Relaxed crystal structures

LiMgAlSe3 (Cm), relaxed in HSE06:
{"group": "Cm", "cell": {"a": 13.617, "b": 4.019, "c": 5.895, "beta": 115.66}, "sites": [["Li", "2a", 0, 0, 0], ["Mg", "2a", 0.3328, 0, 0.3238], ["Al", "2a", 0.6618, 0, 0.6364], ["Se", "2a", 0.164, 0, 0.8816], ["Se", "2a", 0.5046, 0, 0.2553], ["Se", "2a", 0.8255, 0, 0.5839]]}

Mg2Al2Se5 (P-3m1), relaxed in HSE06:
{"group": "P-3m1", "cell": {"a": 3.884, "c": 16.803}, "sites": [["Se", "1a", 0, 0, 0], ["Mg", "2d", "1/3", "2/3", 0.0946], ["Se", "2d", "2/3", "1/3", 0.1789], ["Al", "2d", "2/3", "1/3", 0.3152], ["Se", "2d", "1/3", "2/3", 0.3778]]}

MgSe (P63/mmc), relaxed in HSE06:
{"group": "P6_3/mmc", "cell": {"a": 4.502, "c": 5.6}, "sites": [["Mg", "2c", "1/3", "2/3", 0.25], ["Se", "2d", "1/3", "2/3", 0.75]]}

AlSe (P63/mmc), relaxed in HSE06:
{"group": "P6_3/mmc", "cell": {"a": 3.754, "c": 18.13}, "sites": [["Al", "4f", "1/3", "2/3", 0.1788], ["Se", "4f", "2/3", "1/3", 0.1159]]}

Li2Se (Fm-3m), relaxed in HSE06:
{"group": "Fm-3m", "cell": {"a": 5.974}, "sites": [["Se", "4a", 0, 0, 0], ["Li", "8c", 0.25, 0.25, 0.25]]}

LiAlSe2 (I-42d), relaxed in HSE06:
{"group": "I-42d", "cell": {"a": 5.877, "c": 10.805}, "sites": [["Li", "4a", 0, 0, 0], ["Al", "4b", 0, 0, 0.5], ["Se", "8d", 0.2747, 0.25, 0.125]]}
